Relaxed structures: Cm AlGa3N4(010) [wurtzite (11-20)] on R-3c PrAlO3(01-12)

1 cell of AlGa3N4(010) on 2 of PrAlO3(01-12), with [001] along [2-1-10]; the film is strained by +3.2% and −2.6% in the plane and +0.2% along its normal. The learned potential PET-MAD placed the film on the substrate, for up to three pairs of terminations. DFT then relaxed up to 6 Å on each side of the interface, with the rest of the substrate held and the rest of the film rigid, and the same atoms of each slab alone.

The interface (32 Al, 36 Ga, 48 N, 60 O and 20 Pr atoms), relaxed in r2SCAN+rVV10:
196
Lattice="0 5.3346 0 -10.6049 0 0 0 0 51.84" pbc="T T F"
O -5.407 0.332 6.773
O -0.104 0.332 6.773
Pr -5.405 2.436 7.041
Pr -0.103 2.436 7.041
O -6.737 3.912 8.546
O -1.435 3.912 8.546
O -9.413 3.883 8.554
O -4.111 3.883 8.554
Al -5.412 5.255 8.566
Al -0.11 5.255 8.566
O -9.368 1.383 8.824
O -6.722 1.407 8.829
O -4.066 1.383 8.824
O -1.42 1.407 8.829
Al -8.059 2.708 8.901
Al -2.757 2.708 8.901
Pr -8.074 0.039 10.517
Pr -2.772 0.039 10.517
Pr -5.418 2.67 10.637
Pr -0.116 2.67 10.637
O -5.395 5.147 10.557
O -0.092 5.147 10.557
O -8.049 2.874 10.676
O -2.746 2.874 10.676
O -6.813 1.231 12.352
O -1.51 1.231 12.352
O -9.459 1.42 12.364
O -4.156 1.42 12.364
Al -5.399 0 12.51
Al -0.097 0 12.51
Al -8.051 2.667 12.51
Al -2.748 2.667 12.51
O -6.614 3.891 12.666
O -1.312 3.891 12.666
O -9.265 4.111 12.666
O -3.963 4.111 12.666
Pr -8.034 0 14.391
Pr -2.732 0 14.391
O -5.383 0.22 14.391
O -0.081 0.22 14.391
O -8.034 2.447 14.391
O -2.732 2.447 14.391
Pr -5.383 2.667 14.391
Pr -0.081 2.667 14.391
O -9.455 3.891 16.116
O -4.152 3.891 16.116
O -6.803 4.111 16.116
O -1.501 4.111 16.116
Al -5.367 0 16.271
Al -0.065 0 16.271
Al -8.018 2.667 16.271
Al -2.716 2.667 16.271
O -9.233 1.224 16.426
O -3.931 1.224 16.426
O -6.582 1.444 16.426
O -1.279 1.444 16.426
Pr -8.002 0 18.151
Pr -2.7 0 18.151
Pr -5.351 2.667 18.151
Pr -0.048 2.667 18.151
O -8.002 2.888 18.151
O -2.7 2.888 18.151
O -5.351 5.114 18.151
O -0.048 5.114 18.151
O -6.771 1.224 19.876
O -1.469 1.224 19.876
O -9.422 1.444 19.876
O -4.12 1.444 19.876
Al -5.337 0 20.048
Al -0.036 0.001 20.047
Al -7.989 2.667 20.01
Al -2.685 2.667 20.011
O -6.56 3.898 20.192
O -1.256 3.898 20.191
O -9.206 4.118 20.207
O -3.901 4.117 20.209
O -8.001 2.437 21.854
O -2.685 2.437 21.857
Pr -5.306 2.661 21.886
Pr -0.004 2.661 21.886
O -5.338 0.207 21.967
O -0.039 0.205 21.972
Pr -7.96 5.311 22.014
Pr -2.654 5.31 22.017
Al -7.978 2.641 23.616
Al -2.675 2.639 23.62
O -4 3.949 23.662
O -9.303 3.955 23.673
O -6.657 3.952 23.661
O -1.353 3.955 23.685
Al -5.326 0.024 23.921
Al -0.022 0.027 23.94
O -6.633 1.433 23.934
O -1.33 1.429 23.947
O -9.292 1.404 23.97
O -3.988 1.402 23.965
Pr -5.336 2.729 25.42
Pr -0.03 2.734 25.416
O -5.414 5.046 25.764
O -0.081 5.068 25.814
Al -10.352 0.185 27.507
Ga -5.023 0.172 27.535
N -8.509 0.139 27.629
N -3.131 0.101 27.58
N -0.495 1.925 27.649
N -5.787 1.965 27.69
Ga -7.626 1.707 27.882
Ga -2.332 1.712 27.888
Ga -7.748 4.597 29.143
N -5.768 4.584 29.126
Ga -2.419 4.579 29.134
N -0.437 4.655 29.12
Ga -10.399 2.835 29.181
N -8.437 2.814 29.195
Al -5.113 2.831 29.194
N -3.186 2.809 29.188
Al -10.404 0.15 30.726
Ga -5.09 0.145 30.731
N -8.47 0.138 30.764
N -3.115 0.124 30.755
Ga -7.734 1.924 30.801
Ga -2.453 1.93 30.802
N -0.476 1.914 30.766
N -5.746 1.981 30.777
Ga -10.403 2.813 32.346
Ga -7.758 4.616 32.343
N -5.777 4.58 32.33
Ga -2.431 4.604 32.341
N -0.442 4.647 32.327
N -8.434 2.811 32.352
Al -5.113 2.818 32.351
N -3.183 2.816 32.351
Al -10.418 0.141 33.925
N -8.486 0.148 33.925
Ga -5.103 0.139 33.926
N -3.131 0.14 33.925
Ga -7.743 1.934 33.925
Ga -2.459 1.946 33.925
N -0.477 1.904 33.926
N -5.754 1.972 33.926
Ga -10.405 2.807 35.51
N -8.434 2.807 35.509
Al -5.116 2.808 35.51
N -3.184 2.816 35.509
Ga -7.762 4.613 35.509
N -5.779 4.571 35.51
Ga -2.44 4.601 35.509
N -0.452 4.639 35.51
Al -10.418 0.141 37.094
N -8.486 0.148 37.093
Ga -5.103 0.139 37.094
N -3.131 0.14 37.093
Ga -7.743 1.934 37.093
Ga -2.459 1.946 37.094
N -0.477 1.904 37.095
N -5.754 1.972 37.094
Ga -10.405 2.807 38.679
N -8.434 2.807 38.678
Al -5.116 2.808 38.678
N -3.184 2.816 38.678
Ga -7.762 4.613 38.678
N -5.779 4.571 38.679
Ga -2.44 4.601 38.678
N -0.452 4.639 38.678
Al -10.418 0.141 40.263
N -8.486 0.148 40.262
Ga -5.103 0.139 40.263
N -3.131 0.14 40.262
Ga -7.743 1.934 40.262
Ga -2.459 1.946 40.262
N -0.477 1.904 40.263
N -5.754 1.972 40.263
Ga -10.402 2.815 41.823
Al -5.109 2.815 41.821
N -3.177 2.801 41.849
Ga -7.757 4.602 41.823
N -5.777 4.579 41.846
Ga -2.438 4.594 41.828
N -0.447 4.648 41.84
N -8.428 2.791 41.858
N -8.493 0.133 43.442
N -3.138 0.136 43.439
Al -10.424 0.157 43.448
N -0.482 1.902 43.431
N -5.761 1.969 43.418
Ga -5.107 0.156 43.469
Ga -7.745 1.908 43.48
Ga -2.464 1.923 43.476
Ga -10.265 2.975 44.795
Al -4.996 2.99 44.774
Ga -7.632 4.426 44.805
Ga -2.318 4.407 44.81
N -0.498 4.617 44.944
N -8.452 2.779 45.045
N -3.226 2.813 44.994
N -5.816 4.577 45.001

The strained slab of Cm AlGa3N4(010) [wurtzite (11-20)] alone (12 Al, 36 Ga and 48 N atoms), relaxed in r2SCAN+rVV10:
96
Lattice="0 5.3346 0 -10.6049 0 0 0 0 30.72" pbc="T T F"
N -3.192 0.098 6.614
N -8.572 0.128 6.661
N -5.845 1.927 6.721
N -0.557 1.897 6.664
Ga -7.668 1.726 6.846
Ga -2.378 1.749 6.845
Al -10.342 0.311 6.885
Ga -5.007 0.287 6.86
Ga -10.456 2.813 8.193
N -8.489 2.788 8.221
Al -5.168 2.809 8.211
N -3.236 2.79 8.218
Ga -7.815 4.576 8.184
N -5.836 4.554 8.229
Ga -2.492 4.564 8.18
N -0.506 4.626 8.247
Al -10.459 0.137 9.841
N -8.527 0.12 9.815
Ga -5.146 0.133 9.835
N -3.172 0.109 9.807
Ga -7.785 1.912 9.829
Ga -2.503 1.92 9.83
N -0.523 1.901 9.82
N -5.794 1.966 9.828
Ga -10.449 2.794 11.398
N -8.479 2.791 11.4
Al -5.159 2.798 11.402
N -3.229 2.796 11.399
Ga -7.81 4.597 11.396
N -5.83 4.558 11.404
Ga -2.485 4.585 11.395
N -0.497 4.625 11.407
Al -10.461 0.127 12.982
N -8.53 0.134 12.981
Ga -5.146 0.125 12.982
N -3.175 0.125 12.981
Ga -7.786 1.92 12.981
Ga -2.502 1.931 12.981
N -0.52 1.89 12.982
N -5.798 1.957 12.982
Ga -10.449 2.792 14.567
N -8.477 2.792 14.565
Al -5.159 2.794 14.566
N -3.227 2.801 14.566
Ga -7.805 4.599 14.566
N -5.822 4.557 14.567
Ga -2.484 4.587 14.565
N -0.495 4.625 14.566
N -8.53 0.134 16.15
N -3.175 0.125 16.15
Ga -7.786 1.92 16.15
Ga -2.502 1.931 16.15
Al -10.461 0.127 16.15
Ga -5.146 0.125 16.151
N -0.52 1.89 16.151
N -5.798 1.957 16.151
Ga -10.449 2.792 17.735
N -8.477 2.792 17.734
Al -5.159 2.794 17.735
N -3.227 2.801 17.734
Ga -7.805 4.599 17.734
N -5.822 4.557 17.735
Ga -2.484 4.587 17.734
N -0.495 4.625 17.735
Al -10.461 0.127 19.319
N -8.53 0.134 19.318
Ga -5.146 0.125 19.319
N -3.175 0.125 19.318
Ga -7.786 1.92 19.318
Ga -2.502 1.931 19.318
N -0.52 1.89 19.319
N -5.798 1.957 19.319
Ga -10.445 2.801 20.88
N -8.471 2.777 20.915
Al -5.153 2.801 20.877
N -3.22 2.787 20.905
Ga -7.8 4.588 20.879
N -5.82 4.564 20.902
Ga -2.482 4.579 20.884
N -0.49 4.633 20.896
Al -10.467 0.143 22.504
N -8.536 0.119 22.498
Ga -5.15 0.141 22.525
N -3.181 0.121 22.495
Ga -7.788 1.894 22.536
Ga -2.507 1.909 22.532
N -0.525 1.888 22.487
N -5.804 1.954 22.474
Al -5.039 2.975 23.83
Ga -10.308 2.96 23.852
Ga -7.676 4.412 23.861
Ga -2.362 4.392 23.866
N -0.541 4.603 24
N -8.495 2.764 24.101
N -3.269 2.799 24.05
N -5.86 4.562 24.057
